Relaxed surfaces of MgHfCu2O4 (P2/m)

Miller indices refer to the conventional cell with roughly a = 5.5 Å, b = 3.2 Å, c = 6.0 Å, beta = 107.8°. A slab's termination, or an adsorbate's site, needn't be the most stable one. Unless it was free, the lattice is the bulk crystal's, which may come from another functional.

A (11-1) slab (8 Cu, 4 Hf, 4 Mg and 16 O atoms), relaxed in r2SCAN:
32
Lattice="6.3196 0 0 3.136 6.0013 0 0 0 24.0348" pbc="T T F"
O 4.679 4.726 7.641
O 7.883 4.69 7.592
Cu 1.582 2.985 8.171
Cu 4.666 2.975 8.167
Hf 6.313 5.698 8.219
Mg 3.087 5.814 8.213
O 4.633 1.185 8.549
O 1.593 1.202 8.558
O 6.201 5.605 10.22
O 3.128 5.66 10.24
Hf 1.494 1.05 10.618
Mg 4.673 0.883 10.718
Cu 3.109 3.899 10.754
Cu 6.203 3.875 10.814
O 3.101 2.137 11.257
O 6.227 2.136 11.355
O 1.521 0.42 12.68
O 4.647 0.419 12.778
Cu 4.681 4.682 13.221
Mg 3.075 1.673 13.317
Cu 7.775 4.658 13.28
Hf 6.254 1.505 13.417
O 7.756 2.897 13.795
O 4.683 2.953 13.815
O 3.115 1.371 15.486
O 6.155 1.354 15.477
Mg 1.478 2.743 15.822
Hf 4.571 2.859 15.816
Cu 2.982 5.572 15.864
Cu 6.218 5.583 15.867
O 6.205 3.832 16.394
O 3.001 3.867 16.443
